Relaxed structures from a DFT study of these cases:
- interstitial O in Ir (Fm-3m)
- a neutral Ir vacancy in Ir (Fm-3m)
- O trapped at a vacancy in Ir (Fm-3m)
- O migration by the interstitial mechanism in Ir (Fm-3m)

They can include metastable forms, forms that only their symmetry keeps from distorting, and reference structures, such as a clean host or a free molecule. Many lattices were held, and may come from another functional. Learned potentials proposed many of the starting structures, and made any amorphous part.

A supercell (108 Ir and 1 O atoms), relaxed in r2SCAN:
109
Lattice="0 -11.5584 0 -11.5584 0 0 0 0 -11.5584" pbc="T T T"
Ir -11.557 -11.557 -11.557
Ir -5.781 -5.781 -11.557
Ir -7.546 -9.793 -9.793
Ir -9.793 -7.546 -9.792
Ir -3.849 -9.632 -9.632
Ir -0.004 -9.63 -9.63
Ir -5.775 -7.708 -9.63
Ir -1.931 -7.706 -9.632
Ir -7.708 -5.775 -9.63
Ir -3.85 -5.775 -9.633
Ir -0.042 -5.737 -9.635
Ir -9.632 -3.849 -9.632
Ir -5.774 -3.85 -9.633
Ir -1.934 -3.846 -9.635
Ir -7.706 -1.931 -9.632
Ir -3.846 -1.934 -9.635
Ir -0.005 -1.93 -9.633
Ir -9.63 -0.004 -9.63
Ir -5.737 -0.042 -9.635
Ir -1.93 -0.005 -9.633
O -8.668 -8.669 -8.668
Ir -5.775 -9.63 -7.707
Ir -1.931 -9.632 -7.706
Ir -3.849 -7.706 -7.706
Ir -0.004 -7.708 -7.707
Ir -9.63 -5.776 -7.708
Ir -1.93 -5.774 -7.705
Ir -5.737 -5.737 -7.703
Ir -7.706 -3.849 -7.706
Ir -3.846 -3.846 -7.703
Ir -0.005 -3.85 -7.705
Ir -9.632 -1.931 -7.706
Ir -5.774 -1.93 -7.705
Ir -1.934 -1.934 -7.703
Ir -7.708 -0.004 -7.708
Ir -3.85 -0.005 -7.705
Ir -0.042 -0.042 -7.703
Ir -9.793 -9.793 -7.545
Ir -7.545 -7.545 -7.545
Ir -5.781 -11.557 -5.781
Ir -7.708 -9.63 -5.775
Ir -3.85 -9.633 -5.774
Ir -9.63 -7.708 -5.775
Ir -1.93 -7.705 -5.774
Ir -11.557 -5.781 -5.781
Ir -3.843 -5.774 -5.774
Ir -1.926 -3.853 -5.779
Ir -9.633 -3.85 -5.774
Ir -5.774 -3.843 -5.774
Ir -7.705 -1.93 -5.774
Ir -3.853 -1.926 -5.779
Ir -0.005 -1.937 -5.774
Ir -1.937 -0.005 -5.774
Ir -0.042 -9.635 -5.737
Ir -5.737 -7.703 -5.737
Ir -7.703 -5.737 -5.737
Ir -9.635 -0.042 -5.737
Ir -1.926 -5.779 -3.853
Ir 0 -3.853 -3.853
Ir -5.779 -1.926 -3.853
Ir -3.853 -0.001 -3.853
Ir -9.632 -9.632 -3.849
Ir -5.774 -9.633 -3.85
Ir -1.934 -9.635 -3.846
Ir -7.706 -7.706 -3.849
Ir -3.846 -7.703 -3.846
Ir -0.005 -7.705 -3.85
Ir -9.633 -5.775 -3.85
Ir -5.774 -5.774 -3.843
Ir -7.703 -3.846 -3.846
Ir -3.85 -3.85 -3.849
Ir -9.635 -1.934 -3.846
Ir -1.93 -1.93 -3.849
Ir -7.705 -0.005 -3.85
Ir -0.005 -0.005 -3.843
Ir -7.706 -9.632 -1.931
Ir -3.846 -9.635 -1.933
Ir -0.005 -9.633 -1.93
Ir -9.632 -7.706 -1.931
Ir -5.774 -7.705 -1.93
Ir -1.934 -7.703 -1.933
Ir -7.705 -5.775 -1.93
Ir -3.853 -5.779 -1.926
Ir -0.005 -5.774 -1.937
Ir -5.779 -3.853 -1.926
Ir -9.635 -3.846 -1.933
Ir -1.93 -3.85 -1.93
Ir -7.703 -1.934 -1.934
Ir -3.85 -1.93 -1.93
Ir 0 -1.926 -1.926
Ir -9.633 -0.005 -1.93
Ir -5.774 -0.005 -1.937
Ir -1.926 -0.001 -1.926
Ir -9.63 -9.63 -0.004
Ir -5.737 -9.635 -0.042
Ir -1.93 -9.633 -0.005
Ir -7.708 -7.708 -0.004
Ir -3.85 -7.705 -0.005
Ir -0.042 -7.703 -0.042
Ir -1.937 -5.775 -0.005
Ir -9.635 -5.737 -0.042
Ir -3.853 -3.853 0
Ir -7.705 -3.85 -0.005
Ir -0.005 -3.843 -0.005
Ir -9.633 -1.93 -0.005
Ir -5.774 -1.937 -0.005
Ir -1.926 -1.926 0
Ir -7.703 -0.042 -0.042
Ir -3.843 -0.005 -0.005

A supercell (108 Ir and 1 O atoms), relaxed in r2SCAN:
109
Lattice="0 -11.5584 0 -11.5584 0 0 0 0 -11.5584" pbc="T T T"
Ir -3.849 -3.854 -11.553
Ir -7.628 -9.703 -9.703
Ir -0.07 -9.703 -9.703
Ir -9.629 -7.392 -9.668
Ir -9.628 -0.142 -9.678
Ir -3.849 -9.627 -9.627
Ir -5.772 -7.701 -9.63
Ir -1.926 -7.702 -9.63
Ir -3.849 -5.791 -9.632
Ir -7.668 -5.733 -9.633
Ir -0.03 -5.733 -9.633
Ir -5.765 -3.852 -9.633
Ir -1.933 -3.853 -9.633
Ir -9.628 -3.836 -9.63
Ir -7.689 -1.938 -9.632
Ir -3.849 -1.913 -9.633
Ir -0.009 -1.938 -9.632
Ir -5.768 0.001 -9.631
Ir -1.93 0.001 -9.631
O -9.629 -9.26 -9.257
Ir -5.772 -9.63 -7.701
Ir -1.926 -9.63 -7.701
Ir -11.552 -7.699 -7.699
Ir -7.705 -7.699 -7.699
Ir -3.849 -7.701 -7.7
Ir -5.771 -5.775 -7.705
Ir -1.927 -5.775 -7.705
Ir -9.628 -5.73 -7.665
Ir -3.849 -3.851 -7.711
Ir -7.687 -3.843 -7.696
Ir -0.011 -3.843 -7.696
Ir -9.628 -1.938 -7.702
Ir -5.768 -1.929 -7.706
Ir -1.93 -1.929 -7.706
Ir -11.548 -0.001 -7.705
Ir -7.709 -0.001 -7.705
Ir -3.849 -0.005 -7.703
Ir -9.628 -9.667 -7.39
Ir -3.849 -9.632 -5.791
Ir -5.771 -7.705 -5.775
Ir -1.927 -7.705 -5.775
Ir -7.697 -5.775 -5.775
Ir -3.849 -5.78 -5.779
Ir -0.001 -5.775 -5.775
Ir -5.772 -3.85 -5.776
Ir -1.926 -3.85 -5.776
Ir -9.628 -3.848 -5.775
Ir -11.555 -1.93 -5.772
Ir -7.702 -1.93 -5.772
Ir -3.849 -1.927 -5.777
Ir -5.771 -0.005 -5.778
Ir -1.927 -0.005 -5.778
Ir -7.668 -9.633 -5.732
Ir -0.031 -9.633 -5.732
Ir -9.628 -7.665 -5.73
Ir -9.628 -0.046 -5.733
Ir -3.849 -11.554 -3.854
Ir -5.765 -9.633 -3.852
Ir -1.933 -9.634 -3.852
Ir -3.849 -7.712 -3.851
Ir -5.772 -5.776 -3.85
Ir -1.926 -5.776 -3.85
Ir -11.55 -3.856 -3.856
Ir -7.707 -3.856 -3.855
Ir -3.849 -3.855 -3.855
Ir -5.772 -1.93 -3.853
Ir -1.926 -1.93 -3.853
Ir -9.628 -9.63 -3.836
Ir -7.687 -7.696 -3.843
Ir -0.011 -7.696 -3.843
Ir -9.628 -5.775 -3.848
Ir -9.628 -1.931 -3.84
Ir -7.69 -0.008 -3.847
Ir -0.008 -0.008 -3.847
Ir -7.689 -9.632 -1.938
Ir -3.849 -9.633 -1.913
Ir -0.009 -9.632 -1.938
Ir -9.628 -7.702 -1.938
Ir -5.768 -7.706 -1.929
Ir -1.93 -7.706 -1.929
Ir -11.555 -5.772 -1.93
Ir -7.702 -5.772 -1.93
Ir -3.849 -5.777 -1.927
Ir -5.772 -3.853 -1.93
Ir -1.926 -3.853 -1.93
Ir -9.628 -3.84 -1.931
Ir -7.697 -1.938 -1.937
Ir -3.849 -1.931 -1.931
Ir -0.002 -1.938 -1.938
Ir -9.628 -0.017 -1.945
Ir -5.764 -0.002 -1.933
Ir -1.934 -0.002 -1.933
Ir -9.628 -9.677 -0.142
Ir -5.768 -9.631 0.001
Ir -1.93 -9.631 0.001
Ir -11.548 -7.705 -0.001
Ir -7.709 -7.705 -0.001
Ir -3.849 -7.704 -0.005
Ir -5.771 -5.778 -0.005
Ir -1.927 -5.778 -0.005
Ir -9.628 -5.733 -0.046
Ir -7.69 -3.847 -0.008
Ir -0.008 -3.847 -0.008
Ir -9.628 -1.946 -0.017
Ir -5.764 -1.933 -0.002
Ir -1.934 -1.933 -0.002
Ir -7.688 -0.028 -0.028
Ir -3.849 -0.001 -0.001
Ir -0.01 -0.028 -0.028

A supercell (107 Ir and 1 O atoms), relaxed in r2SCAN:
108
Lattice="0 -11.5584 0 -11.5584 0 0 0 0 -11.5584" pbc="T T T"
Ir -5.781 -9.636 -11.557
Ir -3.853 -7.707 -11.557
Ir -1.924 -5.779 -11.557
Ir -11.556 -3.833 -11.556
Ir -7.726 -0.004 -11.556
Ir -9.614 -9.636 -11.543
Ir -1.958 -9.601 -11.463
Ir -11.546 -7.713 -11.546
Ir -1.924 -1.946 -11.543
Ir -3.847 -0.014 -11.546
Ir -9.662 -11.556 -9.662
Ir -0.004 -1.898 -9.661
Ir -11.543 -9.636 -9.614
Ir -7.707 -9.632 -9.631
Ir -3.86 -9.633 -9.626
Ir -9.628 -7.703 -9.628
Ir -5.781 -7.7 -9.632
Ir -1.926 -7.7 -9.626
Ir -11.557 -5.776 -9.628
Ir -7.702 -5.777 -9.629
Ir -3.86 -5.778 -9.632
Ir -5.783 -3.857 -9.629
Ir -1.928 -3.853 -9.631
Ir -9.634 -3.848 -9.634
Ir -7.712 -1.926 -9.634
Ir -3.857 -1.932 -9.628
Ir -5.783 -0.002 -9.628
Ir -1.924 -0.016 -9.614
Ir -7.717 -11.557 -7.717
Ir -9.631 -9.631 -7.707
Ir -5.776 -9.628 -7.705
Ir -1.928 -9.631 -7.705
Ir -7.704 -7.71 -7.704
Ir -3.854 -7.706 -7.7
Ir -0.001 -7.704 -7.703
Ir -9.629 -5.777 -7.702
Ir -5.78 -5.78 -7.704
Ir -1.932 -5.783 -7.705
Ir -3.849 -3.855 -7.704
Ir -7.71 -3.85 -7.71
Ir -0.003 -3.843 -7.717
Ir -9.634 -1.926 -7.712
Ir -5.783 -1.93 -7.702
Ir -1.928 -1.928 -7.707
Ir -11.556 -0.004 -7.727
Ir -3.856 0 -7.703
Ir -5.796 -11.557 -5.796
Ir -11.557 -9.636 -5.781
Ir -7.705 -9.628 -5.776
Ir -3.852 -9.638 -5.772
Ir -9.632 -7.7 -5.782
Ir -5.779 -7.707 -5.779
Ir -1.921 -7.707 -5.772
Ir -7.703 -5.78 -5.78
Ir -3.852 -5.781 -5.779
Ir -0.003 -5.763 -5.797
Ir -9.629 -3.857 -5.783
Ir -5.78 -3.856 -5.78
Ir -1.932 -3.854 -5.776
Ir -7.702 -1.93 -5.783
Ir -3.86 -1.928 -5.781
Ir 0.001 -1.932 -5.783
Ir -9.628 -0.002 -5.783
Ir -1.924 -0.003 -5.781
Ir -9.626 -9.633 -3.86
Ir -5.772 -9.638 -3.852
Ir -1.928 -9.632 -3.856
Ir -11.557 -7.707 -3.853
Ir -7.7 -7.706 -3.854
Ir -3.853 -7.707 -3.853
Ir -9.632 -5.778 -3.86
Ir -5.779 -5.781 -3.852
Ir -1.921 -5.787 -3.852
Ir -3.854 -3.859 -3.854
Ir -0.001 -3.857 -3.856
Ir -9.628 -1.932 -3.857
Ir -5.781 -1.928 -3.86
Ir -1.926 -1.933 -3.86
Ir -7.703 0 -3.856
Ir -3.853 -0.002 -3.853
Ir -7.704 -3.855 -3.849
Ir -11.546 -0.013 -3.847
Ir -11.463 -9.601 -1.958
Ir -1.958 -0.096 -1.958
Ir -7.705 -9.631 -1.928
Ir -3.856 -9.632 -1.928
Ir -9.626 -7.7 -1.926
Ir -5.772 -7.707 -1.922
Ir -1.927 -7.704 -1.927
Ir -11.557 -5.779 -1.924
Ir -7.705 -5.783 -1.932
Ir -3.852 -5.787 -1.922
Ir -9.631 -3.853 -1.928
Ir -5.776 -3.854 -1.932
Ir -1.928 -3.855 -1.928
Ir -11.543 -1.946 -1.924
Ir -7.707 -1.928 -1.928
Ir -3.86 -1.933 -1.926
Ir -9.614 -0.016 -1.923
Ir -5.781 -0.003 -1.924
O -0.639 -10.92 -0.639
Ir -7.703 -7.704 -0.001
Ir -9.628 -5.776 0.001
Ir -5.797 -5.763 -0.003
Ir -3.856 -3.857 -0.001
Ir -7.717 -3.842 -0.003
Ir -9.661 -1.898 -0.004
Ir -5.783 -1.932 0.001
